Relaxed crystal structures

V3NiSb5 (P-3m1), relaxed in r2SCAN+rVV10:
{"group": "P-3m1", "cell": {"a": 4.401, "c": 22.885}, "sites": [["V", "2d", "1/3", "2/3", 0.185], ["V", "2d", "1/3", "2/3", 0.3073], ["V", "2d", "1/3", "2/3", 0.739], ["Ni", "1a", 0, 0, 0], ["Ni", "1b", 0, 0, 0.5], ["Sb", "2c", 0, 0, 0.2503], ["Sb", "2d", "1/3", "2/3", 0.0428], ["Sb", "2d", "1/3", "2/3", 0.4542], ["Sb", "2d", "1/3", "2/3", 0.6262], ["Sb", "2d", "1/3", "2/3", 0.8605]]}

V3NiSb5 (C2/m), relaxed in r2SCAN+rVV10:
{"group": "C2/m", "cell": {"a": 13.39, "b": 3.807, "c": 14.7, "beta": 93.87}, "sites": [["V", "2a", 0, 0, 0], ["V", "4i", 0.1782, 0, 0.1209], ["V", "4i", 0.6017, 0, 0.3069], ["V", "2c", 0, 0, 0.5], ["Ni", "4i", 0.8025, 0, 0.3982], ["Sb", "4i", 0.1863, 0, 0.9308], ["Sb", "4i", 0.534, 0, 0.13], ["Sb", "4i", 0.9617, 0, 0.3158], ["Sb", "4i", 0.3524, 0, 0.5092], ["Sb", "4i", 0.7476, 0, 0.7103]]}

V3NiSb5 (C2/m), relaxed in r2SCAN+rVV10:
{"group": "C2/m", "cell": {"a": 5.541, "b": 10.298, "c": 12.957, "beta": 99.75}, "sites": [["V", "4i", 0.0883, 0, 0.6754], ["V", "8j", 0.1812, 0.2558, 0.3297], ["Ni", "4g", 0, 0.3191, 0], ["Sb", "4h", 0, 0.1616, 0.5], ["Sb", "4i", 0.2887, 0, 0.0837], ["Sb", "4i", 0.4122, 0, 0.3111], ["Sb", "8j", 0.1377, 0.1674, 0.8494]]}

V3Sb4 (Fmmm), relaxed in r2SCAN+rVV10:
{"group": "Fmmm", "cell": {"a": 5.431, "b": 9.441, "c": 24.65}, "sites": [["V", "8i", 0, 0, 0.0904], ["V", "16j", 0.25, 0.25, 0.0913], ["Sb", "8h", 0, 0.168, 0], ["Sb", "8i", 0, 0, 0.4112], ["Sb", "16m", 0, 0.1644, 0.1827]]}

V3NiSb5 (P21), relaxed in r2SCAN+rVV10:
{"group": "P2_1", "cell": {"a": 3.869, "b": 5.524, "c": 17.598, "beta": 95.07}, "sites": [["V", "2a", 0.0004, 0, 0.4992], ["V", "2a", 0.3612, 0.4949, 0.2817], ["V", "2a", 0.3622, 0.0043, 0.284], ["Ni", "2a", 0.2188, 0.4816, 0.9155], ["Sb", "2a", 0.1113, 0.7529, 0.636], ["Sb", "2a", 0.1699, 0.2521, 0.7915], ["Sb", "2a", 0.2646, 0.7013, 0.0408], ["Sb", "2a", 0.3035, 0.2527, 0.1394], ["Sb", "2a", 0.4716, 0.7473, 0.4192]]}

V3NiSb5 (P-1), relaxed in r2SCAN+rVV10:
{"group": "P-1", "cell": {"a": 3.875, "b": 5.506, "c": 17.589, "alpha": 90.06, "beta": 95.64, "gamma": 90}, "sites": [["V", "1a", 0, 0, 0], ["V", "1c", 0, 0.5, 0], ["V", "2i", 0.1765, 0.0025, 0.3892], ["V", "2i", 0.1768, 0.4969, 0.3938], ["Ni", "2i", 0.4135, 0.4985, 0.8055], ["Sb", "2i", 0.0618, 0.7638, 0.1385], ["Sb", "2i", 0.1125, 0.2418, 0.2523], ["Sb", "2i", 0.2925, 0.7567, 0.528], ["Sb", "2i", 0.3588, 0.2545, 0.6847], ["Sb", "2i", 0.4663, 0.7514, 0.9244]]}

V3Sb4 (C2/m), relaxed in r2SCAN+rVV10:
{"group": "C2/m", "cell": {"a": 25.644, "b": 4.379, "c": 5.631, "beta": 97.07}, "sites": [["V", "2a", 0, 0, 0], ["V", "2c", 0, 0, 0.5], ["V", "4i", 0.6337, 0, 0.0732], ["V", "4i", 0.6313, 0, 0.5735], ["Sb", "4i", 0.095, 0, 0.3018], ["Sb", "4i", 0.5374, 0, 0.7724], ["Sb", "4i", 0.1704, 0, 0.8561], ["Sb", "4i", 0.7295, 0, 0.3501]]}

V3NiSb5 (Fmmm), relaxed in r2SCAN+rVV10:
{"group": "Fmmm", "cell": {"a": 5.567, "b": 9.579, "c": 26.605}, "sites": [["Ni", "8i", 0, 0, 0.5726], ["V", "16j", 0.25, 0.25, 0.0845], ["V", "8f", 0.25, 0.25, 0.25], ["Sb", "8h", 0, 0.3302, 0], ["Sb", "8i", 0, 0, 0.0954], ["Sb", "16m", 0, 0.3505, 0.1659], ["Sb", "8i", 0, 0, 0.21]]}

V3NiSb5 (Pmma), relaxed in r2SCAN+rVV10:
{"group": "Pmma", "cell": {"a": 5.481, "b": 4.275, "c": 16.18}, "sites": [["V", "2a", 0, 0, 0], ["V", "4i", 0.004, 0, 0.2929], ["Ni", "2d", 0, 0.5, 0.5], ["Sb", "2e", 0.25, 0, 0.1462], ["Sb", "2f", 0.25, 0.5, 0.9386], ["Sb", "2f", 0.25, 0.5, 0.7664], ["Sb", "2f", 0.25, 0.5, 0.3608], ["Sb", "2e", 0.25, 0, 0.5556]]}

V4Sb5 (Pmma), relaxed in r2SCAN+rVV10:
{"group": "Pmma", "cell": {"a": 5.654, "b": 4.359, "c": 16.099}, "sites": [["V", "2a", 0, 0, 0], ["V", "4i", 0.0028, 0, 0.292], ["V", "2d", 0, 0.5, 0.5], ["Sb", "2e", 0.25, 0, 0.1451], ["Sb", "2f", 0.25, 0.5, 0.9404], ["Sb", "2f", 0.25, 0.5, 0.767], ["Sb", "2f", 0.25, 0.5, 0.3509], ["Sb", "2e", 0.25, 0, 0.5593]]}

V3NiSb5 (P1), relaxed in r2SCAN+rVV10:
{"group": "P1", "cell": {"a": 3.863, "b": 5.518, "c": 70.303, "alpha": 90, "beta": 90.24, "gamma": 90}, "sites": [["V", "1a", 0, 0, 0], ["V", "1a", 0.0005, 0.0034, 0.8918], ["V", "1a", 0.0004, 0.5034, 0.8919], ["V", "1a", 0.0851, 0.5037, 0.4585], ["V", "1a", 0.0856, 0.0035, 0.4587], ["V", "1a", 0.4241, 0.0034, 0.621], ["V", "1a", 0.4241, 0.5034, 0.621], ["V", "1a", 0.4494, 0.0037, 0.9461], ["V", "1a", 0.4489, 0.5034, 0.9459], ["V", "1a", 0.534, 0.0035, 0.5127], ["V", "1a", 0.5339, 0.5034, 0.5127], ["V", "1a", 0.5349, 0.0086, 0.4042], ["V", "1a", 0.5345, 0.5, 0.4046], ["V", "1a", 0.5441, 0.0033, 0.7293], ["V", "1a", 0.5441, 0.5035, 0.7293], ["V", "1a", 0.5522, 0.0035, 0.8377], ["V", "1a", 0.5521, 0.5033, 0.8377], ["V", "1a", 0.9761, 0.0033, 0.5668], ["V", "1a", 0.976, 0.5035, 0.5668], ["V", "1a", 0.9842, 0.0034, 0.6752], ["V", "1a", 0.9842, 0.5034, 0.6752], ["V", "1a", 0.9973, 0.0034, 0.7835], ["V", "1a", 0.9974, 0.5034, 0.7835], ["V", "1a", 0.9997, 0.5085, 0.0004], ["Ni", "1a", 0.0089, 0.525, 0.0926], ["Ni", "1a", 0.016, 0.5263, 0.1803], ["Ni", "1a", 0.0228, 0.5257, 0.268], ["Ni", "1a", 0.0284, 0.5208, 0.355], ["Ni", "1a", 0.5064, 0.0208, 0.0496], ["Ni", "1a", 0.5125, 0.0257, 0.1365], ["Ni", "1a", 0.5194, 0.0263, 0.2242], ["Ni", "1a", 0.5262, 0.0251, 0.3119], ["Sb", "1a", 0.0055, 0.7483, 0.0359], ["Sb", "1a", 0.0069, 0.3027, 0.0609], ["Sb", "1a", 0.0115, 0.7427, 0.1248], ["Sb", "1a", 0.0135, 0.307, 0.1484], ["Sb", "1a", 0.0185, 0.7444, 0.2123], ["Sb", "1a", 0.0203, 0.3084, 0.236], ["Sb", "1a", 0.0253, 0.7426, 0.3], ["Sb", "1a", 0.0269, 0.306, 0.3234], ["Sb", "1a", 0.0278, 0.7531, 0.4926], ["Sb", "1a", 0.0302, 0.2518, 0.4246], ["Sb", "1a", 0.0316, 0.754, 0.3857], ["Sb", "1a", 0.0395, 0.2534, 0.5329], ["Sb", "1a", 0.0499, 0.7534, 0.7092], ["Sb", "1a", 0.0531, 0.2534, 0.7494], ["Sb", "1a", 0.0581, 0.7534, 0.8176], ["Sb", "1a", 0.0609, 0.2535, 0.8579], ["Sb", "1a", 0.4705, 0.7535, 0.5467], ["Sb", "1a", 0.4813, 0.2534, 0.6953], ["Sb", "1a", 0.4823, 0.2534, 0.587], ["Sb", "1a", 0.4873, 0.7534, 0.6551], ["Sb", "1a", 0.4882, 0.7534, 0.7634], ["Sb", "1a", 0.4912, 0.2534, 0.8036], ["Sb", "1a", 0.4944, 0.7534, 0.8718], ["Sb", "1a", 0.5029, 0.2539, 0.0189], ["Sb", "1a", 0.5043, 0.7518, 0.98], ["Sb", "1a", 0.5064, 0.2531, 0.9119], ["Sb", "1a", 0.5082, 0.806, 0.0812], ["Sb", "1a", 0.5099, 0.2426, 0.1046], ["Sb", "1a", 0.5151, 0.8084, 0.1685], ["Sb", "1a", 0.5169, 0.2444, 0.1922], ["Sb", "1a", 0.5219, 0.8071, 0.2561], ["Sb", "1a", 0.5238, 0.2428, 0.2798], ["Sb", "1a", 0.528, 0.8027, 0.3436], ["Sb", "1a", 0.5293, 0.2483, 0.3687], ["Sb", "1a", 0.5911, 0.7551, 0.4384], ["Sb", "1a", 0.5941, 0.2542, 0.4787], ["Sb", "1a", 0.9154, 0.7534, 0.6008], ["Sb", "1a", 0.9184, 0.2534, 0.6412], ["Sb", "1a", 0.9404, 0.7542, 0.9258], ["Sb", "1a", 0.9435, 0.2551, 0.9661]]}

V3NiSb5 (C2/m), relaxed in r2SCAN+rVV10:
{"group": "C2/m", "cell": {"a": 63.503, "b": 4.306, "c": 5.433, "beta": 104.7}, "sites": [["Ni", "2a", 0, 0, 0], ["Ni", "2c", 0, 0, 0.5], ["V", "4i", 0.1998, 0, -0.3082], ["Ni", "4i", 0.3993, 0, -0.0849], ["V", "4i", 0.0439, 0, 0.3805], ["V", "4i", 0.2424, 0, 0.5895], ["V", "4i", 0.4415, 0, 0.8069], ["V", "4i", 0.6425, 0, -0.0228], ["V", "4i", 0.8428, 0, 0.2048], ["Sb", "4i", 0.1124, 0, 0.8491], ["Sb", "4i", 0.2872, 0, 0.5501], ["Sb", "4i", 0.4859, 0, 0.723], ["Sb", "4i", 0.6867, 0, 0.9323], ["Sb", "4i", 0.9118, 0, 0.6792], ["Sb", "4i", 0.0362, 0, 0.8662], ["Sb", "4i", 0.2354, 0, 1.0778], ["Sb", "4i", 0.4331, 0, 1.2917], ["Sb", "4i", 0.6344, 0, 0.4623], ["Sb", "4i", 0.8359, 0, 0.6933]]}

V3NiSb5 (Pm), relaxed in r2SCAN+rVV10:
{"group": "Pm", "cell": {"a": 62.542, "b": 4.246, "c": 5.455, "beta": 92.52}, "sites": [["V", "1a", 0, 0, 0], ["V", "1a", 0.0422, 0, 0.2528], ["V", "1a", 0.9576, 0, 0.7453], ["V", "1b", 0.0991, 0.5, 0.7364], ["V", "1b", 0.1414, 0.5, 0.9896], ["V", "1b", 0.0569, 0.5, 0.483], ["V", "1a", 0.1983, 0, 0.4725], ["V", "1a", 0.2406, 0, 0.7257], ["V", "1a", 0.1561, 0, 0.2192], ["V", "1b", 0.2975, 0.5, 0.2085], ["V", "1b", 0.3398, 0.5, 0.4618], ["V", "1b", 0.2553, 0.5, 0.9553], ["V", "1a", 0.3967, 0, 0.9446], ["V", "1a", 0.439, 0, 0.1979], ["V", "1a", 0.3545, 0, 0.6914], ["V", "1b", 0.4959, 0.5, 0.6807], ["V", "1b", 0.5382, 0.5, 0.9342], ["V", "1b", 0.4537, 0.5, 0.4275], ["V", "1a", 0.5951, 0, 0.4166], ["V", "1a", 0.6374, 0, 0.6708], ["V", "1a", 0.5529, 0, 0.1643], ["V", "1b", 0.6943, 0.5, 0.1492], ["V", "1b", 0.6516, 0.5, 0.9048], ["V", "1b", 0.9436, 0.5, 0.5085], ["Ni", "1a", 0.7467, 0, 0.1752], ["Ni", "1a", 0.746, 0, 0.6753], ["Ni", "1b", 0.7974, 0.5, 0.1977], ["Ni", "1b", 0.7968, 0.5, 0.6959], ["Ni", "1a", 0.8477, 0, 0.2212], ["Ni", "1a", 0.8484, 0, 0.722], ["Ni", "1b", 0.9022, 0.5, 0.2579], ["Ni", "1b", 0.8979, 0.5, 0.7549], ["Sb", "1b", 0.0128, 0.5, 0.2891], ["Sb", "1b", 0.9869, 0.5, 0.7129], ["Sb", "1a", 0.035, 0, 0.7399], ["Sb", "1a", 0.9651, 0, 0.2593], ["Sb", "1a", 0.112, 0, 0.0249], ["Sb", "1a", 0.0862, 0, 0.4482], ["Sb", "1b", 0.1342, 0.5, 0.4769], ["Sb", "1b", 0.064, 0.5, -0.0045], ["Sb", "1b", 0.2112, 0.5, 0.761], ["Sb", "1b", 0.1854, 0.5, 0.1841], ["Sb", "1a", 0.2335, 0, 0.2131], ["Sb", "1a", 0.1632, 0, 0.7319], ["Sb", "1a", 0.3104, 0, 0.497], ["Sb", "1a", 0.2847, 0, 0.9201], ["Sb", "1b", 0.3327, 0.5, 0.9491], ["Sb", "1b", 0.2624, 0.5, 0.468], ["Sb", "1b", 0.4096, 0.5, 0.233], ["Sb", "1b", 0.3839, 0.5, 0.6561], ["Sb", "1a", 0.4319, 0, 0.6853], ["Sb", "1a", 0.3616, 0, 0.204], ["Sb", "1a", 0.5088, 0, 0.9688], ["Sb", "1a", 0.4831, 0, 0.3921], ["Sb", "1b", 0.5311, 0.5, 0.422], ["Sb", "1b", 0.4608, 0.5, 0.9403], ["Sb", "1b", 0.6081, 0.5, 0.7038], ["Sb", "1b", 0.5823, 0.5, 0.1278], ["Sb", "1a", 0.6304, 0, 0.16], ["Sb", "1a", 0.5601, 0, 0.6773], ["Sb", "1a", 0.7093, 0, 0.4314], ["Sb", "1a", 0.6813, 0, 0.8633], ["Sb", "1b", 0.7316, 0.5, 0.9147], ["Sb", "1b", 0.6602, 0.5, 0.4192], ["Sb", "1a", 0.7816, 0, 0.9386], ["Sb", "1b", 0.7613, 0.5, 0.4254], ["Sb", "1b", 0.8326, 0.5, 0.9592], ["Sb", "1a", 0.8127, 0, 0.4577], ["Sb", "1a", 0.8837, 0, 0.9984], ["Sb", "1b", 0.8637, 0.5, 0.4733], ["Sb", "1b", 0.9349, 0.5, -0.0051], ["Sb", "1a", 0.9135, 0, 0.5272]]}

V3NiSb5 (Cmc21), relaxed in r2SCAN+rVV10:
{"group": "Cmc2_1", "cell": {"a": 4.18, "b": 31.864, "c": 5.405}, "sites": [["V", "4a", 0, 0.0033, 0], ["V", "4a", 0, 0.0942, 0.2419], ["V", "4a", 0, 0.3809, 0.9744], ["Ni", "4a", 0, 0.2992, 0.2121], ["Sb", "4a", 0, 0.0745, 0.7337], ["Sb", "4a", 0, 0.1784, 0.4335], ["Sb", "4a", 0, 0.2279, 0.9797], ["Sb", "4a", 0, 0.3632, 0.4794], ["Sb", "4a", 0, 0.4649, 0.7671]]}
